Relaxed structures: P21/c Ba2Bi2O5(100) on I41/amd CaCrO4(100)

1 cell of Ba2Bi2O5(100) on 1 of CaCrO4(100), with [001] along [001]; the film is strained by +3.1% and −4.3% in the plane and +1.6% along its normal. The learned potential PET-MAD placed the film on the substrate, for up to three pairs of terminations. DFT then relaxed up to 6 Å on each side of the interface, with the rest of the substrate held and the rest of the film rigid, and the same atoms of each slab alone.

The interface (12 Ba, 12 Bi, 10 Ca, 10 Cr and 70 O atoms), relaxed in r2SCAN+rVV10:
114
Lattice="6.2562 0 0 0 7.2173 0 0 0 53.76" pbc="T T F"
O 2.572 3.602 7.176
O 2.122 7.202 7.175
O 4.175 1.289 8.35
O 0.521 2.297 8.353
Cr 1.538 3.598 8.406
O 0.517 4.896 8.363
O 4.177 5.907 8.366
Cr 3.156 7.206 8.405
Ca 4.638 3.598 8.526
Ca 0.053 7.207 8.525
O 2.506 3.594 9.745
O 2.188 7.212 9.745
O 5.704 0.003 10.754
O 5.249 3.6 10.754
Ca 3.116 3.607 12.033
Ca 1.578 7.215 12.031
O 3.702 1.297 12.057
O 0.99 2.306 12.064
Cr 6.25 3.605 12.054
O 0.987 4.906 12.054
O 3.708 5.914 12.053
Cr 4.701 7.216 12.053
O 5.702 0 13.347
O 5.247 3.609 13.347
O 2.119 0 14.337
O 2.574 3.609 14.337
Ca 0 0 15.646
Cr 3.128 0 15.646
O 4.138 1.309 15.646
O 0.554 2.299 15.646
Cr 1.564 3.609 15.646
Ca 4.692 3.609 15.646
O 0.554 4.918 15.646
O 4.138 5.908 15.646
O 2.119 0 16.956
O 2.574 3.609 16.956
O 5.702 0 17.945
O 5.247 3.609 17.945
Ca 3.132 3.597 19.244
O 1.009 4.904 19.237
O 3.681 5.908 19.192
Ca 1.563 7.215 19.241
Cr 4.686 7.196 19.224
O 3.702 1.287 19.254
O 0.977 2.3 19.262
Cr 6.248 3.614 19.251
O 5.692 7.145 20.522
O 5.266 3.649 20.558
O 2.57 3.493 21.517
O 2.167 7.154 21.554
O 0.446 2.147 22.647
Ca 0.047 7.047 22.683
Cr 1.532 3.371 22.771
O 4.214 1.169 22.918
O 4.104 5.806 22.913
Cr 3.146 7.144 22.879
Ca 4.706 3.515 23.049
O 0.652 4.751 22.992
O 2.474 3.094 24.077
O 2.139 7.176 24.168
O 4.875 4.219 25.252
Bi 2.876 4.733 25.855
Bi 5.799 6.501 25.992
O 6.043 0.97 27.211
O 4.077 6.072 27.182
O 2.878 3.298 27.321
O 0.863 5.584 27.296
Ba 2.407 0.863 27.677
Ba 5.607 3.374 27.671
Ba 2.423 4.455 29.615
Ba 5.566 7.058 29.598
O 5.158 4.621 30.014
O 2.059 6.91 30.001
O 3.951 1.961 30.11
O 0.828 2.323 30.093
Bi 2.014 1.192 31.401
Bi 5.147 3.109 31.398
O 0.14 0.349 32.299
O 3.277 3.95 32.306
Bi 1.403 4.8 33.206
Bi 4.531 6.718 33.205
O 5.744 5.622 34.533
O 2.609 5.896 34.538
O 4.47 1.021 34.584
O 1.331 3.278 34.581
Ba 1.017 0.835 35.012
Ba 4.15 3.465 35.006
Ba 1.01 4.442 36.928
Ba 4.137 7.074 36.925
O 3.814 4.63 37.35
O 2.543 2.01 37.402
O 5.673 2.286 37.393
O 0.692 6.885 37.356
Bi 0.622 1.192 38.731
Bi 3.755 3.109 38.727
O 5.004 0.349 39.628
O 1.884 3.95 39.636
Bi 0.01 4.8 40.535
Bi 3.138 6.718 40.535
O 4.339 5.552 41.81
O 6.206 3.255 41.897
O 1.181 5.916 41.866
O 3.128 0.984 41.965
Ba 2.73 3.435 42.337
Ba 5.84 0.826 42.392
Ba 5.912 4.465 44.182
Ba 2.624 6.956 44.322
O 2.265 4.523 44.675
O 5.363 6.89 44.724
O 1.082 1.967 44.769
O 4.322 2.552 44.915
Bi 2.463 2.885 46.05
Bi 5.331 1.109 46.184
O 3.297 0.782 46.592

The strained slab of P21/c Ba2Bi2O5(100) alone (12 Ba, 12 Bi and 30 O atoms), relaxed in r2SCAN+rVV10:
54
Lattice="6.2562 0 0 0 7.2173 0 0 0 34.56" pbc="T T F"
O 5.047 4.409 6.662
Bi 3.004 4.724 7.077
Bi 5.874 6.498 7.216
O 4.006 6.172 8.339
O 2.973 3.283 8.53
O 0.998 5.578 8.498
O 6.074 0.928 8.588
Ba 5.7 3.36 8.94
Ba 2.416 0.867 9.079
Ba 2.472 4.445 10.866
Ba 5.585 7.058 10.911
O 5.178 4.602 11.283
O 3.975 1.954 11.432
O 0.874 2.319 11.38
O 2.092 6.873 11.356
Bi 2.042 1.202 12.711
Bi 5.175 3.119 12.708
O 0.168 0.359 13.609
O 3.304 3.96 13.617
Bi 1.431 4.81 14.516
Bi 4.559 6.728 14.515
O 5.771 5.632 15.843
O 2.637 5.906 15.848
O 4.497 1.031 15.894
O 1.359 3.288 15.891
Ba 1.044 0.845 16.322
Ba 4.177 3.475 16.316
Ba 1.037 4.452 18.238
Ba 4.164 7.084 18.235
O 2.57 2.02 18.712
O 5.701 2.296 18.703
O 3.842 4.64 18.66
O 0.72 6.895 18.666
Bi 0.649 1.202 20.041
Bi 3.782 3.119 20.038
O 5.031 0.359 20.938
O 1.912 3.96 20.946
Bi 0.038 4.81 21.846
Bi 3.166 6.728 21.845
O 4.367 5.562 23.12
O 6.234 3.265 23.207
O 1.209 5.926 23.176
O 3.155 0.994 23.275
Ba 2.758 3.445 23.648
Ba 5.868 0.836 23.702
Ba 5.939 4.475 25.492
Ba 2.652 6.966 25.632
O 2.293 4.533 25.985
O 5.391 6.9 26.035
O 1.11 1.977 26.08
O 4.35 2.562 26.225
Bi 2.49 2.895 27.36
Bi 5.359 1.119 27.494
O 3.325 0.792 27.902
